Relaxed surfaces of PtPdGe2 (P21/m)

Miller indices refer to the conventional cell with roughly a = 5.8 Å, b = 3.6 Å, c = 6.2 Å, beta = 89.8°. A slab's termination, or an adsorbate's site, needn't be the most stable one. Unless it was free, the lattice is the bulk crystal's, which may come from another functional.

A (011) slab (12 Ge, 6 Pd and 6 Pt atoms), relaxed in RPBE:
24
Lattice="5.8603 0 0 0.0229 7.3026 0 0 0 22.8353" pbc="T T F"
Ge 4.007 0.803 7.204
Ge 4.813 4.45 7.23
Pt 5.807 2.282 8.241
Pd 2.944 5.9 8.219
Pd 2.971 2.983 8.444
Pt 5.784 6.634 8.369
Ge 1.814 0.797 9.101
Ge 1.065 4.47 9.148
Ge 4.722 2.706 10.437
Ge 4.128 6.354 10.39
Pt 5.861 0.601 11.342
Pd 2.951 4.238 11.33
Pd 2.932 1.164 11.505
Pt 0.022 4.801 11.493
Ge 1.161 2.697 12.398
Ge 1.778 6.351 12.445
Ge 4.818 0.933 13.687
Ge 4.069 4.605 13.734
Pd 2.912 2.419 14.392
Pt 0.122 6.071 14.466
Pt 0.076 3.12 14.594
Pd 2.962 6.805 14.616
Ge 1.07 0.952 15.605
Ge 1.877 4.6 15.631

A (011) slab with H added as an adsorbate (12 Ge, 1 H, 6 Pd and 6 Pt atoms), relaxed in RPBE with the first 14 atoms held:
25
Lattice="5.8603 0 0 0.0229 7.3026 0 0 0 22.8353" pbc="T T F"
Ge 4.007 0.803 5.954
Ge 4.813 4.45 5.98
Pt 5.807 2.282 6.991
Pd 2.944 5.9 6.969
Pt 5.784 6.634 7.119
Pd 2.971 2.983 7.194
Ge 1.814 0.797 7.851
Ge 1.065 4.47 7.898
Ge 4.128 6.354 9.14
Ge 4.722 2.706 9.187
Pt 5.861 0.601 10.092
Pd 2.951 4.238 10.08
Pt 0.022 4.801 10.243
Pd 2.932 1.164 10.255
Ge 1.159 2.707 11.134
Ge 1.789 6.342 11.175
Ge 4.755 0.933 12.423
Ge 4.013 4.595 12.478
Pd 2.869 2.426 13.189
Pt 0.083 6.065 13.171
Pt 0.04 3.122 13.318
Pd 2.937 6.775 13.379
Ge 1.035 0.93 14.265
Ge 1.818 4.606 14.396
H 0.68 0.93 15.787

A (011) slab with H added as an adsorbate (12 Ge, 1 H, 6 Pd and 6 Pt atoms), relaxed in RPBE with the first 14 atoms held:
25
Lattice="5.8603 0 0 0.0229 7.3026 0 0 0 22.8353" pbc="T T F"
Ge 4.007 0.803 5.954
Ge 4.813 4.45 5.98
Pt 5.807 2.282 6.991
Pd 2.944 5.9 6.969
Pt 5.784 6.634 7.119
Pd 2.971 2.983 7.194
Ge 1.814 0.797 7.851
Ge 1.065 4.47 7.898
Ge 4.128 6.354 9.14
Ge 4.722 2.706 9.187
Pt 5.861 0.601 10.092
Pd 2.951 4.238 10.08
Pt 0.022 4.801 10.243
Pd 2.932 1.164 10.255
Ge 1.156 2.7 11.202
Ge 1.792 6.357 11.172
Ge 4.871 0.972 12.435
Ge 4.146 4.622 12.436
Pd 2.939 2.449 13.099
Pt 0.184 6.11 13.192
Pd 3.027 6.816 13.312
Pt 0.096 3.152 13.542
Ge 1.158 0.937 14.351
Ge 1.973 4.616 14.405
H 5.278 3.418 14.981

A (011) slab with CO added as an adsorbate (1 C, 12 Ge, 1 O, 6 Pd and 6 Pt atoms), relaxed in RPBE with the first 14 atoms held:
26
Lattice="5.8603 0 0 0.0229 7.3026 0 0 0 22.8353" pbc="T T F"
Ge 4.007 0.803 5.954
Ge 4.813 4.45 5.98
Pt 5.807 2.282 6.991
Pd 2.944 5.9 6.969
Pt 5.784 6.634 7.119
Pd 2.971 2.983 7.194
Ge 1.814 0.797 7.851
Ge 1.065 4.47 7.898
Ge 4.128 6.354 9.14
Ge 4.722 2.706 9.187
Pt 5.861 0.601 10.092
Pd 2.951 4.238 10.08
Pt 0.022 4.801 10.243
Pd 2.932 1.164 10.255
Ge 1.819 6.355 11.131
Ge 1.143 2.705 11.272
Ge 4.218 4.578 12.374
Ge 4.946 0.947 12.455
Pd 2.958 2.406 13.09
Pt 0.255 6.063 13.154
Pd 3.118 6.787 13.251
Pt 0.133 3.078 13.671
Ge 2.136 4.63 14.316
Ge 1.294 0.77 14.453
C 5.329 3.214 15.479
O 4.983 3.258 16.58

A (011) slab with CO added as an adsorbate (1 C, 12 Ge, 1 O, 6 Pd and 6 Pt atoms), relaxed in RPBE with the first 14 atoms held:
26
Lattice="5.8603 0 0 0.0229 7.3026 0 0 0 22.8353" pbc="T T F"
Ge 4.007 0.803 5.954
Ge 4.813 4.45 5.98
Pt 5.807 2.282 6.991
Pd 2.944 5.9 6.969
Pt 5.784 6.634 7.119
Pd 2.971 2.983 7.194
Ge 1.814 0.797 7.851
Ge 1.065 4.47 7.898
Ge 4.128 6.354 9.14
Ge 4.722 2.706 9.187
Pt 5.861 0.601 10.092
Pd 2.951 4.238 10.08
Pt 0.022 4.801 10.243
Pd 2.932 1.164 10.255
Ge 1.134 2.694 11.131
Ge 1.788 6.358 11.301
Ge 4.69 0.91 12.355
Ge 3.95 4.628 12.48
Pd 2.798 2.43 13.102
Pt 0.055 6.054 13.165
Pt 5.789 3.095 13.276
Pd 2.89 6.826 13.703
Ge 0.754 0.943 14.412
Ge 1.708 4.484 14.391
C 3.436 7.031 15.6
O 3.683 7.09 16.723
